Relaxed point defects in Mg3Ga4Al2Te12 (P1)

Each is one defect in a periodic cell, named by the atoms that it adds and removes. Nearby atoms may have rearranged, and its site needn't be the most stable one. Unless it was free, the lattice is the bulk crystal's, which may come from another functional.

Mg in place of one Te atom (Al6Ga12Mg10Te35, charge +2), relaxed in r2SCAN:
63
Lattice="6.7153 -3.9882 8.2747 5.8262 -5.2098 -8.277 9.6138 13.1608 -8.2789" pbc="T T T"
Te 12.784 5.945 -13.851
Mg 17.398 5.438 -12.445
Al 13.575 7.403 -11.701
Te 15.235 5.68 -10.705
Te 11.514 7.727 -10.062
Te 10.785 0.525 -9.437
Te 16.507 2.253 -8.878
Mg 9.674 -1.942 -8.745
Mg 16.171 6.159 -8.225
Al 12.531 9.232 -8.083
Te 8.92 5.611 -7.751
Te 18.739 5.512 -7.628
Te 7.516 -1.591 -6.938
Te 14.354 7.707 -6.929
Ga 17.599 3.356 -6.661
Ga 7.767 3.535 -6.736
Te 13.43 0.523 -6.621
Te 10.538 9.681 -6.523
Te 9.707 2.047 -5.716
Mg 12.553 -1.889 -5.582
Mg 9.635 7.18 -5.588
Te 8.539 -5.163 -5.184
Te 5.698 4.026 -5.194
Te 15.472 4.023 -5.239
Ga 8.452 -0.179 -4.885
Ga 18.242 -0.323 -4.822
Ga 15.307 8.835 -4.78
Te 14.609 -3.483 -4.52
Te 11.715 5.617 -4.499
Mg 4.701 1.584 -4.302
Mg 14.422 1.565 -4.276
Te 5.144 -3.534 -4.137
Ga 10.095 -3.911 -3.586
Te 10.5 -1.406 -3.58
Al 10.58 3.439 -3.56
Te 7.687 7.625 -3.608
Te 17.348 7.664 -3.616
Ga 6.732 5.253 -3.083
Ga 16.405 5.257 -3.096
Te 6.731 0.153 -2.974
Te 16.483 0.174 -2.952
Te 13.62 9.282 -2.859
Te 2.608 1.806 -2.482
Te 12.268 1.788 -2.506
Ga 15.543 -2.23 -2.375
Ga 12.64 6.844 -2.362
Te 11.506 -5.413 -1.946
Ga 6.242 -2.344 -1.937
Te 8.602 3.754 -1.818
Te 14.641 5.662 -1.172
Te 3.864 -1.635 -0.706
Te 13.479 -1.65 -0.701
Mg 13.538 3.169 -0.473
Al 12.572 -3.969 0.1
Mg 7.956 -2.802 0.136
Al 9.684 5.144 0.229
Te 5.93 1.705 0.587
Te 11.461 3.586 1.367
Te 10.371 -3.584 1.544
Ga 4.73 -0.409 1.457
Te 6.681 -1.912 2.589
Mg 9.774 -6.112 2.849
Al 7.775 -0.485 4.659

Mg in place of one Te atom (Al6Ga12Mg10Te35, charge -2), relaxed in r2SCAN:
63
Lattice="6.7153 -3.9882 8.2747 5.8262 -5.2098 -8.277 9.6138 13.1608 -8.2789" pbc="T T T"
Mg 17.276 5.612 -12.439
Al 13.509 7.464 -11.765
Te 15.124 5.78 -10.646
Te 11.468 7.801 -10.065
Te 10.798 0.423 -9.466
Te 16.431 2.275 -8.909
Mg 9.747 -2.096 -8.757
Mg 16.219 7.291 -8.595
Al 12.454 9.234 -7.973
Te 8.948 5.669 -7.752
Te 18.347 5.733 -7.715
Te 7.708 -1.641 -6.894
Ga 7.872 3.525 -6.762
Te 14.085 7.529 -6.808
Ga 17.461 3.519 -6.7
Te 13.481 0.421 -6.575
Te 10.407 9.655 -6.448
Te 9.823 2.086 -5.72
Mg 12.532 -2.048 -5.635
Te 19.362 2.025 -5.604
Mg 9.63 7.166 -5.532
Te 5.786 4.055 -5.242
Te 15.351 3.974 -5.135
Te 8.675 -5.096 -4.95
Ga 15.227 8.903 -4.876
Ga 18.26 -0.288 -4.818
Ga 8.66 -0.234 -4.842
Te 14.647 -3.589 -4.555
Te 11.669 5.602 -4.418
Mg 4.936 1.554 -4.319
Te 5.015 -3.492 -4.215
Mg 14.421 1.496 -4.216
Te 10.669 -1.457 -3.719
Te 17.273 7.697 -3.693
Te 7.695 7.627 -3.564
Al 10.597 3.397 -3.51
Ga 6.774 5.23 -3.091
Ga 16.365 5.306 -3.109
Te 6.926 0.215 -2.998
Te 16.478 0.076 -2.925
Te 13.534 9.366 -2.911
Ga 9.481 -3.743 -2.671
Te 2.774 1.757 -2.593
Ga 15.541 -2.344 -2.412
Te 12.318 1.819 -2.398
Ga 12.604 6.951 -2.35
Te 11.675 -5.465 -1.893
Ga 6.233 -2.418 -1.848
Te 8.61 3.716 -1.784
Te 14.63 5.793 -1.158
Te 13.565 -1.74 -0.666
Te 3.733 -1.632 -0.544
Mg 13.598 3.292 -0.461
Mg 8.254 -3.576 -0.24
Al 12.712 -4.133 0.116
Al 9.719 5.162 0.222
Te 5.981 1.546 0.538
Te 11.498 3.603 1.36
Te 10.603 -3.588 1.601
Ga 4.713 -0.473 1.629
Te 6.794 -1.98 2.494
Mg 9.716 -6.067 2.737
Al 7.765 -0.608 4.654

Mg in place of one Te atom (Al6Ga12Mg10Te35, charge -4), relaxed in r2SCAN:
63
Lattice="6.7153 -3.9882 8.2747 5.8262 -5.2098 -8.277 9.6138 13.1608 -8.2789" pbc="T T T"
Mg 17.529 5.635 -12.4
Al 13.528 7.407 -11.716
Te 15.252 5.784 -10.668
Te 11.554 7.8 -9.979
Te 10.801 0.512 -9.432
Te 16.425 2.332 -8.8
Mg 9.68 -1.997 -8.705
Mg 16.386 7.261 -8.613
Al 15.498 0.051 -7.991
Al 12.606 9.181 -7.901
Te 8.755 5.606 -7.815
Te 18.479 5.677 -7.622
Te 7.651 -1.696 -6.828
Ga 7.76 3.417 -6.78
Te 14.394 7.704 -6.668
Ga 17.393 3.496 -6.647
Te 13.421 0.431 -6.489
Te 10.586 9.518 -6.325
Te 9.636 1.901 -5.647
Te 19.379 2.047 -5.594
Mg 9.693 6.967 -5.613
Mg 12.532 -2.048 -5.5
Te 8.565 -5.126 -5.357
Te 5.763 3.963 -5.131
Te 15.419 4.034 -5.005
Ga 18.215 -0.288 -4.851
Ga 8.617 -0.454 -4.771
Te 11.674 5.247 -4.811
Te 14.7 -3.53 -4.531
Te 4.962 -3.57 -4.416
Mg 14.388 1.548 -4.165
Mg 4.877 1.484 -4.123
Te 7.705 7.645 -3.688
Te 10.589 -1.659 -3.569
Al 10.565 3.327 -3.608
Te 17.346 7.752 -3.559
Ga 9.808 -4.232 -3.084
Ga 6.742 5.277 -3.078
Te 16.478 0.107 -2.922
Ga 16.369 5.379 -2.948
Te 6.893 0.055 -2.847
Ga 12.561 7.269 -2.824
Te 14.034 10.036 -2.757
Te 2.71 1.874 -2.505
Ga 15.471 -2.319 -2.36
Te 12.226 1.733 -2.398
Ga 5.836 -2.312 -2.233
Mg 11.385 -5.891 -1.815
Te 8.643 3.84 -1.798
Te 7.849 -3.537 -1.226
Te 14.527 5.825 -1.198
Te 13.465 -1.912 -0.606
Te 3.776 -1.658 -0.596
Mg 13.516 3.34 -0.559
Al 12.463 -4.378 0.158
Te 5.981 1.703 0.545
Te 11.455 3.623 1.337
Ga 4.892 -0.454 1.558
Te 10.588 -3.504 1.827
Te 7.06 -1.807 2.291
Mg 9.668 -5.915 2.785
Ga 5.886 -3.876 3.484
Al 7.548 -0.488 4.693

Mg in place of one Te atom (Al6Ga12Mg10Te35, charge +1, atomic moments summing to 0.5 μB), loosely relaxed in r2SCAN:
63
Lattice="6.7153 -3.9882 8.2747 5.8262 -5.2098 -8.277 9.6138 13.1608 -8.2789" pbc="T T T"
Mg 17.404 5.52 -12.505
Al 13.554 7.414 -11.734
Te 15.214 5.673 -10.757
Te 11.5 7.724 -10.08
Te 10.78 0.504 -9.429
Te 16.48 2.261 -8.885
Mg 9.66 -1.971 -8.733
Mg 16.251 6.365 -8.384
Al 12.519 9.235 -8.107
Te 8.912 5.605 -7.742
Te 18.712 5.519 -7.624
Te 14.386 7.738 -6.964
Te 7.543 -1.587 -6.897
Ga 17.534 3.382 -6.661
Ga 7.778 3.515 -6.716
Te 13.439 0.503 -6.599
Te 10.533 9.637 -6.527
Te 9.711 2.04 -5.687
Te 19.454 1.968 -5.595
Mg 9.634 7.16 -5.581
Mg 12.491 -1.894 -5.529
Te 8.524 -5.104 -5.154
Te 5.698 4.013 -5.188
Te 15.427 4.019 -5.21
Ga 18.22 -0.324 -4.823
Ga 8.519 -0.237 -4.83
Ga 15.309 8.877 -4.788
Te 14.577 -3.507 -4.48
Te 11.715 5.621 -4.48
Mg 4.727 1.556 -4.288
Te 5.13 -3.534 -4.157
Mg 14.418 1.548 -4.249
Ga 10.658 -4.007 -4.019
Te 7.671 7.62 -3.618
Te 17.334 7.671 -3.625
Te 10.513 -1.408 -3.544
Al 10.589 3.431 -3.55
Ga 6.719 5.242 -3.079
Ga 16.387 5.268 -3.098
Te 6.74 0.117 -2.962
Te 16.476 0.149 -2.933
Te 13.586 9.303 -2.891
Te 2.637 1.796 -2.498
Te 12.29 1.82 -2.463
Ga 15.525 -2.258 -2.36
Ga 12.628 6.874 -2.356
Ga 6.22 -2.371 -1.916
Te 11.516 -5.464 -1.835
Te 8.604 3.757 -1.814
Te 14.642 5.711 -1.158
Te 13.483 -1.672 -0.665
Te 3.826 -1.643 -0.741
Mg 13.559 3.212 -0.453
Al 12.578 -4.015 0.118
Mg 7.909 -2.834 0.177
Al 9.678 5.148 0.234
Te 5.908 1.689 0.6
Te 11.452 3.581 1.367
Ga 4.62 -0.409 1.453
Te 10.366 -3.576 1.561
Te 6.643 -1.882 2.608
Mg 9.775 -6.087 2.846
Al 7.71 -0.496 4.755

Mg in place of one Te atom (Al6Ga12Mg10Te35, charge -1, atomic moments summing to 0.3 μB), relaxed in r2SCAN:
63
Lattice="6.7153 -3.9882 8.2747 5.8262 -5.2098 -8.277 9.6138 13.1608 -8.2789" pbc="T T T"
Mg 17.302 5.603 -12.465
Al 13.508 7.485 -11.746
Te 15.165 5.814 -10.657
Te 11.461 7.8 -10.062
Te 10.807 0.451 -9.461
Te 16.421 2.296 -8.898
Mg 9.753 -2.072 -8.764
Mg 16.335 7.176 -8.573
Al 12.46 9.249 -7.995
Te 8.954 5.627 -7.742
Te 18.485 5.627 -7.68
Te 7.691 -1.665 -6.903
Te 14.166 7.579 -6.87
Ga 7.864 3.49 -6.748
Ga 17.418 3.494 -6.674
Te 13.464 0.435 -6.575
Te 10.42 9.653 -6.462
Te 9.786 2.026 -5.68
Mg 12.535 -2.04 -5.617
Te 19.367 2.061 -5.608
Mg 9.63 7.162 -5.551
Te 5.783 4.022 -5.227
Te 15.338 3.997 -5.135
Te 8.693 -5.09 -4.942
Ga 15.236 8.908 -4.87
Ga 8.643 -0.314 -4.816
Ga 18.23 -0.266 -4.84
Te 14.661 -3.573 -4.556
Te 11.678 5.617 -4.421
Mg 4.909 1.515 -4.332
Te 5.025 -3.459 -4.169
Mg 14.408 1.503 -4.218
Te 10.66 -1.512 -3.67
Te 17.272 7.701 -3.681
Te 7.673 7.663 -3.608
Al 10.601 3.402 -3.52
Ga 6.762 5.255 -3.101
Ga 16.353 5.315 -3.091
Te 6.87 0.119 -2.983
Te 16.479 0.102 -2.932
Te 13.539 9.359 -2.918
Ga 9.542 -3.825 -2.668
Te 2.774 1.759 -2.591
Ga 15.547 -2.327 -2.408
Te 12.308 1.816 -2.402
Ga 12.606 6.944 -2.339
Te 11.694 -5.493 -1.908
Ga 6.098 -2.383 -1.794
Te 8.612 3.754 -1.801
Te 14.621 5.778 -1.14
Te 13.558 -1.751 -0.667
Te 3.682 -1.58 -0.548
Mg 13.606 3.256 -0.453
Mg 8.237 -3.372 -0.34
Al 12.703 -4.14 0.111
Al 9.701 5.171 0.227
Te 5.995 1.574 0.535
Te 11.491 3.611 1.354
Te 10.545 -3.597 1.55
Ga 4.73 -0.437 1.621
Te 6.786 -1.977 2.487
Mg 9.718 -6.058 2.768
Al 7.796 -0.596 4.634

Mg in place of one Te atom (Al6Ga12Mg10Te35, charge -3, atomic moments summing to 0.4 μB), relaxed in r2SCAN:
63
Lattice="6.7153 -3.9882 8.2747 5.8262 -5.2098 -8.277 9.6138 13.1608 -8.2789" pbc="T T T"
Mg 17.515 5.613 -12.396
Al 13.526 7.39 -11.719
Te 15.254 5.784 -10.656
Te 11.551 7.798 -9.989
Te 10.814 0.519 -9.422
Te 16.422 2.311 -8.823
Mg 9.744 -1.993 -8.695
Mg 16.388 7.272 -8.613
Al 15.489 0.037 -7.988
Al 12.595 9.166 -7.901
Te 8.761 5.616 -7.813
Te 18.482 5.678 -7.638
Te 7.682 -1.722 -6.851
Ga 7.762 3.45 -6.763
Ga 17.404 3.471 -6.675
Te 14.396 7.7 -6.668
Te 13.416 0.437 -6.485
Te 10.577 9.528 -6.335
Te 9.641 1.928 -5.656
Te 19.388 2.04 -5.607
Mg 9.687 6.981 -5.606
Mg 12.484 -2.013 -5.507
Te 8.525 -5.126 -5.354
Te 5.74 3.986 -5.139
Te 15.426 4.039 -5.045
Ga 18.216 -0.292 -4.855
Ga 8.59 -0.403 -4.8
Te 11.66 5.261 -4.777
Ga 15.477 9.237 -4.768
Te 4.97 -3.585 -4.417
Te 14.619 -3.514 -4.443
Mg 4.847 1.478 -4.239
Mg 14.385 1.566 -4.167
Te 7.7 7.647 -3.68
Te 10.539 -1.632 -3.578
Al 10.56 3.327 -3.586
Te 17.355 7.737 -3.574
Ga 9.769 -4.191 -3.111
Ga 6.748 5.277 -3.076
Ga 16.366 5.359 -2.969
Te 6.839 0.071 -2.897
Te 16.49 0.138 -2.924
Ga 12.574 7.238 -2.807
Te 14.018 9.999 -2.739
Te 2.733 1.831 -2.475
Te 12.226 1.728 -2.395
Ga 5.857 -2.316 -2.263
Ga 15.505 -2.266 -2.32
Mg 11.281 -5.895 -1.79
Te 8.626 3.823 -1.791
Te 7.866 -3.501 -1.187
Te 14.538 5.81 -1.203
Te 13.479 -1.862 -0.615
Te 3.827 -1.684 -0.584
Mg 13.5 3.336 -0.544
Al 12.609 -4.347 0.078
Te 6.021 1.673 0.556
Te 11.431 3.602 1.356
Ga 4.865 -0.437 1.581
Te 10.624 -3.576 1.694
Te 7.022 -1.777 2.432
Mg 9.682 -5.939 2.77
Al 7.679 -0.516 4.78

Ga in place of one Te atom (Al6Ga13Mg9Te35, charge +1), loosely relaxed in r2SCAN:
63
Lattice="6.7153 -3.9882 8.2747 5.8262 -5.2098 -8.277 9.6138 13.1608 -8.2789" pbc="T T T"
Te 12.806 5.961 -13.787
Mg 17.51 5.532 -12.582
Te 13.579 2.499 -11.823
Al 13.483 7.644 -11.807
Te 15.684 6.673 -10.621
Te 11.503 7.798 -10.079
Te 10.835 0.539 -9.386
Te 16.505 2.28 -8.819
Mg 9.771 -1.985 -8.732
Al 12.482 9.253 -8.031
Mg 15.94 6.07 -7.883
Te 8.973 5.581 -7.7
Te 18.581 5.575 -7.686
Te 7.643 -1.639 -6.914
Ga 7.838 3.482 -6.664
Te 14.134 7.692 -6.715
Ga 17.627 3.39 -6.623
Te 13.451 0.445 -6.53
Te 10.442 9.649 -6.487
Te 9.743 1.969 -5.603
Mg 12.511 -2.011 -5.508
Mg 9.651 7.136 -5.537
Te 8.76 -5.174 -5.262
Te 15.464 4.009 -5.221
Te 5.797 4.062 -5.11
Ga 8.565 -0.353 -4.796
Ga 18.254 -0.327 -4.766
Ga 15.297 9.031 -4.749
Te 4.901 -3.38 -4.565
Te 14.636 -3.525 -4.462
Te 11.699 5.572 -4.412
Mg 4.795 1.547 -4.328
Mg 14.417 1.524 -4.21
Te 17.296 7.73 -3.624
Te 10.54 -1.592 -3.533
Al 10.606 3.372 -3.476
Ga 16.366 5.339 -3.103
Ga 9.676 -4.042 -3.039
Ga 6.8 5.299 -3.004
Te 6.795 0.129 -2.932
Te 16.5 0.153 -2.903
Te 13.564 9.34 -2.815
Te 2.71 1.822 -2.494
Te 12.312 1.757 -2.404
Ga 15.548 -2.273 -2.324
Ga 5.785 -2.245 -2.267
Ga 12.626 6.89 -2.338
Ga 7.398 -4.066 -2.076
Te 11.594 -5.476 -1.828
Te 8.642 3.775 -1.745
Te 14.629 5.697 -1.15
Te 13.545 -1.698 -0.612
Te 3.768 -1.606 -0.647
Mg 13.604 3.165 -0.423
Al 12.614 -4.035 0.213
Al 9.703 5.151 0.308
Te 6.074 1.692 0.528
Te 11.514 3.602 1.407
Te 10.468 -3.405 1.535
Ga 4.956 -0.43 1.47
Te 6.867 -1.936 2.543
Mg 9.585 -5.801 2.631
Al 7.742 -0.537 4.703

Ga in place of one Te atom (Al6Ga13Mg9Te35, charge +3), loosely relaxed in r2SCAN:
63
Lattice="6.7153 -3.9882 8.2747 5.8262 -5.2098 -8.277 9.6138 13.1608 -8.2789" pbc="T T T"
Te 12.814 5.888 -13.821
Mg 17.533 5.398 -12.535
Te 13.585 2.526 -11.805
Al 13.425 7.432 -11.755
Te 15.575 6.365 -10.615
Te 11.477 7.746 -10.054
Te 10.834 0.586 -9.355
Te 16.514 2.277 -8.823
Mg 9.749 -1.909 -8.712
Al 12.517 9.145 -8.016
Mg 15.962 5.9 -7.786
Te 18.659 5.534 -7.659
Te 8.964 5.621 -7.704
Te 7.608 -1.623 -6.882
Ga 7.8 3.551 -6.67
Te 14.208 7.658 -6.707
Te 13.441 0.503 -6.559
Ga 17.66 3.339 -6.633
Te 10.493 9.703 -6.522
Te 9.741 2.058 -5.644
Mg 12.601 -1.928 -5.493
Mg 9.639 7.177 -5.54
Te 8.72 -5.194 -5.2
Te 15.501 4.006 -5.241
Te 5.784 4.108 -5.077
Ga 8.579 -0.23 -4.886
Ga 18.231 -0.373 -4.754
Ga 15.322 8.991 -4.724
Te 4.939 -3.552 -4.527
Te 14.625 -3.526 -4.415
Te 11.708 5.608 -4.438
Mg 4.724 1.659 -4.259
Mg 14.41 1.532 -4.218
Te 17.332 7.706 -3.578
Te 10.548 -1.419 -3.503
Al 10.602 3.426 -3.481
Ga 10.015 -3.907 -3.339
Ga 16.36 5.323 -3.096
Ga 6.802 5.341 -2.975
Te 6.853 0.204 -2.91
Te 16.491 0.177 -2.899
Te 13.628 9.317 -2.767
Ga 7.237 -4.352 -2.597
Ga 5.571 -1.974 -2.536
Te 2.651 1.817 -2.392
Te 12.286 1.771 -2.435
Ga 15.549 -2.24 -2.298
Ga 12.63 6.873 -2.338
Te 11.513 -5.416 -1.79
Te 8.63 3.784 -1.75
Te 14.623 5.667 -1.154
Te 3.848 -1.678 -0.596
Te 13.523 -1.659 -0.608
Mg 13.568 3.151 -0.423
Al 12.602 -3.961 0.265
Al 9.703 5.148 0.31
Te 6.033 1.745 0.588
Te 11.483 3.574 1.414
Ga 5.05 -0.43 1.489
Te 10.475 -3.408 1.639
Mg 9.55 -5.809 2.626
Te 6.883 -1.936 2.608
Al 7.726 -0.52 4.763

Ga in place of one Te atom (Al6Ga13Mg9Te35, charge -1), relaxed in r2SCAN:
63
Lattice="6.7153 -3.9882 8.2747 5.8262 -5.2098 -8.277 9.6138 13.1608 -8.2789" pbc="T T T"
Mg 17.314 5.58 -12.513
Te 13.49 2.49 -11.86
Al 13.502 7.435 -11.79
Te 15.172 5.783 -10.714
Te 11.493 7.766 -10.089
Te 10.797 0.487 -9.376
Te 16.417 2.287 -8.875
Mg 9.716 -2.031 -8.677
Mg 16.432 7.227 -8.723
Al 12.569 9.137 -8.022
Te 8.933 5.667 -7.688
Te 18.527 5.661 -7.714
Te 14.298 7.504 -6.915
Te 7.647 -1.57 -6.85
Ga 17.433 3.53 -6.699
Ga 7.815 3.552 -6.671
Te 13.455 0.415 -6.516
Te 10.509 9.637 -6.54
Te 19.351 2.036 -5.643
Te 9.748 2.075 -5.623
Mg 12.529 -2.05 -5.507
Mg 9.629 7.204 -5.525
Te 8.608 -5.124 -5.163
Te 5.753 4.023 -5.102
Te 15.363 3.994 -5.135
Ga 15.268 8.897 -4.896
Ga 8.618 -0.278 -4.795
Ga 18.191 -0.28 -4.804
Te 14.539 -3.634 -4.352
Te 4.969 -3.53 -4.434
Te 11.689 5.654 -4.417
Mg 4.864 1.507 -4.183
Mg 14.417 1.51 -4.184
Te 10.582 -1.503 -3.599
Te 17.268 7.692 -3.636
Al 10.605 3.444 -3.496
Ga 16.362 5.306 -3.08
Ga 9.781 -4.016 -3.013
Ga 6.733 5.302 -3.034
Te 13.555 9.366 -2.957
Te 6.895 0.132 -2.859
Te 16.458 0.097 -2.884
Te 2.738 1.722 -2.43
Te 12.293 1.827 -2.395
Ga 5.904 -2.274 -2.293
Ga 15.486 -2.324 -2.286
Ga 12.613 6.955 -2.323
Ga 11.797 -4.991 -1.986
Te 8.611 3.791 -1.778
Te 7.903 -3.481 -1.16
Te 14.616 5.759 -1.132
Te 3.852 -1.704 -0.608
Te 13.528 -1.668 -0.549
Mg 13.572 3.249 -0.416
Al 12.563 -4.062 0.208
Al 9.688 5.157 0.28
Te 5.995 1.618 0.596
Te 11.455 3.576 1.405
Ga 4.84 -0.482 1.614
Te 10.551 -3.499 1.769
Te 6.827 -2.017 2.508
Mg 9.653 -5.937 2.723
Al 7.615 -0.774 4.783

Ga in place of one Te atom (Al6Ga13Mg9Te35, charge -3), relaxed in r2SCAN:
63
Lattice="6.7153 -3.9882 8.2747 5.8262 -5.2098 -8.277 9.6138 13.1608 -8.2789" pbc="T T T"
Mg 17.602 5.582 -12.26
Al 13.519 7.364 -11.682
Te 15.259 5.781 -10.6
Te 11.554 7.78 -9.939
Te 10.78 0.485 -9.458
Mg 9.694 -2.027 -8.762
Te 16.445 2.302 -8.833
Mg 16.373 7.255 -8.528
Al 15.494 0.027 -8.02
Al 12.605 9.166 -7.852
Te 8.763 5.572 -7.804
Te 18.437 5.639 -7.562
Te 7.596 -1.76 -6.947
Ga 7.729 3.393 -6.808
Ga 17.356 3.455 -6.639
Te 14.403 7.753 -6.56
Te 13.422 0.448 -6.516
Te 10.621 9.552 -6.241
Te 9.646 1.933 -5.682
Mg 12.528 -2.033 -5.572
Te 19.349 2.024 -5.569
Mg 9.666 6.993 -5.607
Te 8.583 -5.173 -5.3
Te 5.732 3.952 -5.171
Te 15.385 4.007 -4.999
Ga 8.546 -0.423 -4.904
Ga 18.191 -0.316 -4.848
Te 14.682 -3.513 -4.551
Te 11.644 5.417 -4.546
Te 4.944 -3.609 -4.404
Mg 4.856 1.449 -4.259
Mg 14.364 1.523 -4.161
Te 10.526 -1.617 -3.69
Te 7.677 7.63 -3.682
Al 10.539 3.347 -3.576
Te 17.322 7.739 -3.478
Ga 9.759 -4.136 -3.119
Ga 6.731 5.252 -3.101
Te 6.86 0.043 -2.935
Te 16.46 0.1 -2.917
Ga 16.368 5.336 -2.934
Ga 12.755 7.389 -2.688
Te 2.714 1.838 -2.573
Te 14.212 10.35 -2.549
Ga 15.463 -2.317 -2.367
Te 12.194 1.716 -2.407
Ga 5.882 -2.346 -2.281
Ga 11.572 -5.464 -2.15
Te 8.591 3.795 -1.792
Te 7.898 -3.55 -1.207
Te 14.574 5.773 -1.125
Te 13.424 -1.939 -0.656
Te 3.857 -1.709 -0.593
Mg 13.5 3.294 -0.55
Al 12.407 -4.439 0.025
Te 5.986 1.667 0.504
Te 11.434 3.601 1.334
Ga 4.906 -0.459 1.566
Te 10.561 -3.635 1.719
Te 7.068 -1.815 2.324
Mg 9.607 -5.974 2.844
Ga 5.868 -3.818 3.626
Al 7.668 -0.513 4.622

Ga in place of one Te atom (Al6Ga13Mg9Te35, charge +2, atomic moments summing to 0.6 μB), relaxed in r2SCAN:
63
Lattice="6.7153 -3.9882 8.2747 5.8262 -5.2098 -8.277 9.6138 13.1608 -8.2789" pbc="T T T"
Te 12.834 5.901 -13.795
Mg 17.523 5.481 -12.566
Te 13.578 2.505 -11.819
Al 13.482 7.544 -11.791
Te 15.664 6.562 -10.587
Te 11.512 7.775 -10.075
Te 10.826 0.572 -9.365
Te 16.53 2.276 -8.817
Mg 9.759 -1.94 -8.714
Al 12.516 9.2 -8.025
Mg 15.951 5.915 -7.786
Te 18.64 5.543 -7.667
Te 8.955 5.6 -7.704
Te 7.618 -1.616 -6.901
Ga 7.8 3.517 -6.673
Te 14.196 7.677 -6.721
Te 13.437 0.478 -6.55
Ga 17.679 3.349 -6.625
Te 10.474 9.67 -6.513
Te 9.729 2.02 -5.628
Mg 12.54 -1.966 -5.499
Mg 9.645 7.157 -5.547
Te 8.731 -5.189 -5.275
Te 15.505 4.003 -5.242
Te 5.779 4.075 -5.082
Ga 18.235 -0.357 -4.758
Ga 8.555 -0.274 -4.842
Ga 15.317 9.016 -4.741
Te 4.948 -3.479 -4.585
Te 14.616 -3.522 -4.431
Te 11.709 5.593 -4.44
Mg 4.73 1.597 -4.274
Mg 14.408 1.529 -4.221
Te 17.322 7.722 -3.604
Te 10.519 -1.507 -3.526
Al 10.604 3.406 -3.487
Ga 9.756 -3.965 -3.18
Ga 16.381 5.333 -3.106
Ga 6.792 5.32 -2.984
Te 6.808 0.161 -2.918
Te 16.489 0.167 -2.901
Te 13.599 9.335 -2.799
Ga 5.755 -2.164 -2.398
Te 2.652 1.825 -2.419
Te 12.293 1.764 -2.428
Ga 12.641 6.885 -2.355
Ga 7.333 -4.17 -2.265
Ga 15.536 -2.253 -2.306
Te 11.518 -5.432 -1.812
Te 8.638 3.783 -1.752
Te 14.634 5.678 -1.165
Te 3.844 -1.657 -0.639
Te 13.514 -1.675 -0.614
Mg 13.578 3.161 -0.431
Al 12.588 -3.993 0.237
Al 9.699 5.149 0.307
Te 6.057 1.725 0.556
Te 11.492 3.583 1.41
Ga 5.004 -0.425 1.482
Te 10.456 -3.41 1.596
Mg 9.593 -5.821 2.643
Te 6.88 -1.926 2.581
Al 7.712 -0.518 4.743

Ga in place of one Mg atom (Al6Ga13Mg8Te36, charge -1), relaxed in r2SCAN:
63
Lattice="6.7153 -3.9882 8.2747 5.8262 -5.2098 -8.277 9.6138 13.1608 -8.2789" pbc="T T T"
Mg 17.362 5.491 -12.505
Te 13.443 2.478 -11.905
Al 13.515 7.385 -11.797
Te 15.215 5.758 -10.731
Te 11.542 7.707 -10.063
Te 10.779 0.495 -9.402
Te 16.522 2.349 -9.008
Mg 16.466 7.164 -8.716
Mg 9.819 -2.029 -8.604
Al 15.479 0.128 -8.09
Al 12.618 9.092 -8.011
Te 8.84 5.61 -7.699
Te 18.563 5.608 -7.714
Te 7.647 -1.627 -6.855
Te 13.481 1.183 -6.929
Te 14.37 7.494 -6.884
Ga 7.756 3.474 -6.685
Ga 17.413 3.505 -6.722
Te 10.543 9.592 -6.544
Te 19.338 2.006 -5.656
Te 9.702 2.012 -5.629
Ga 12.846 -1.647 -5.546
Mg 9.607 7.156 -5.549
Te 8.685 -5.186 -5.122
Te 5.697 4 -5.125
Te 15.4 3.994 -5.106
Ga 18.144 -0.299 -4.858
Ga 15.347 8.885 -4.871
Ga 8.575 -0.312 -4.762
Te 11.689 5.61 -4.471
Te 14.576 -3.762 -4.414
Te 4.997 -3.573 -4.431
Mg 14.337 1.478 -4.347
Mg 4.773 1.523 -4.125
Te 10.604 -1.552 -3.647
Te 17.34 7.673 -3.615
Al 10.58 3.428 -3.52
Ga 6.713 5.285 -3.061
Ga 16.434 5.267 -3.076
Ga 9.668 -3.893 -3.048
Te 16.339 0.049 -2.996
Te 13.623 9.318 -2.964
Te 6.839 0.125 -2.838
Te 12.269 1.782 -2.467
Ga 15.47 -2.408 -2.38
Ga 12.686 6.909 -2.383
Ga 5.899 -2.299 -2.295
Te 2.699 1.693 -2.263
Te 8.6 3.823 -1.793
Te 11.503 -5.438 -1.747
Te 14.644 5.685 -1.158
Te 7.891 -3.487 -1.093
Te 3.926 -1.734 -0.554
Te 13.492 -1.736 -0.623
Mg 13.489 3.213 -0.449
Al 12.596 -4.049 0.285
Te 6.104 1.706 0.735
Te 11.322 3.636 1.334
Ga 4.964 -0.427 1.642
Te 10.548 -3.525 1.779
Mg 9.669 -5.995 2.719
Te 6.888 -1.965 2.662
Al 7.719 -0.684 4.886
